Relaxed structures from a DFT study of gaseous SiHMe(OEt)2; name: diethoxy(methyl)silane (DEMS)

They can include metastable forms and fragments. An ion may have rearranged or come apart. Learned potentials proposed many of the starting structures.

The neutral form of SiHMe(OEt)2 (5 C, 14 H, 2 O and 1 Si atoms, singlet), relaxed in ωB97X-D3(BJ):
22
pbc="F F F"
Si 0.359 0.835 1.125
H 1.104 2.111 1.277
C -0.702 0.425 2.591
H -1.398 1.255 2.793
H -1.305 -0.478 2.409
H -0.09 0.261 3.491
C -1.398 1.368 -2.404
C -0.221 1.336 -1.447
O -0.671 0.948 -0.153
H -2.16 2.082 -2.055
H -1.07 1.67 -3.411
H -1.866 0.374 -2.473
H 0.259 2.331 -1.391
H 0.545 0.624 -1.804
C 0.811 -2.166 -0.498
C 1.319 -1.686 0.854
O 1.54 -0.281 0.874
H 0.704 -3.263 -0.5
H 1.517 -1.886 -1.294
H -0.169 -1.721 -0.729
H 2.282 -2.167 1.093
H 0.61 -1.973 1.652

The cation of SiHMe(OEt)2 (5 C, 14 H, 2 O and 1 Si atoms, charge +1, doublet), relaxed in ωB97X-D3(BJ):
22
pbc="F F F"
Si 1.097 0.512 0.481
H 1.966 1.649 0.843
C -0.47 0.974 1.854
H -0.744 1.983 1.522
H -1.168 0.163 1.611
H 0.077 0.894 2.801
C -1.52 1.694 -1.939
C -0.017 1.654 -1.772
O 0.359 0.533 -0.923
H -2.03 1.877 -0.98
H -1.788 2.511 -2.626
H -1.89 0.75 -2.365
H 0.377 2.586 -1.333
H 0.494 1.485 -2.73
C -0.081 -2.65 0.782
C 1.365 -2.249 0.576
O 1.602 -0.884 1.025
H -0.211 -3.701 0.483
H -0.758 -2.043 0.159
H -0.37 -2.563 1.84
H 1.66 -2.309 -0.482
H 2.05 -2.866 1.172
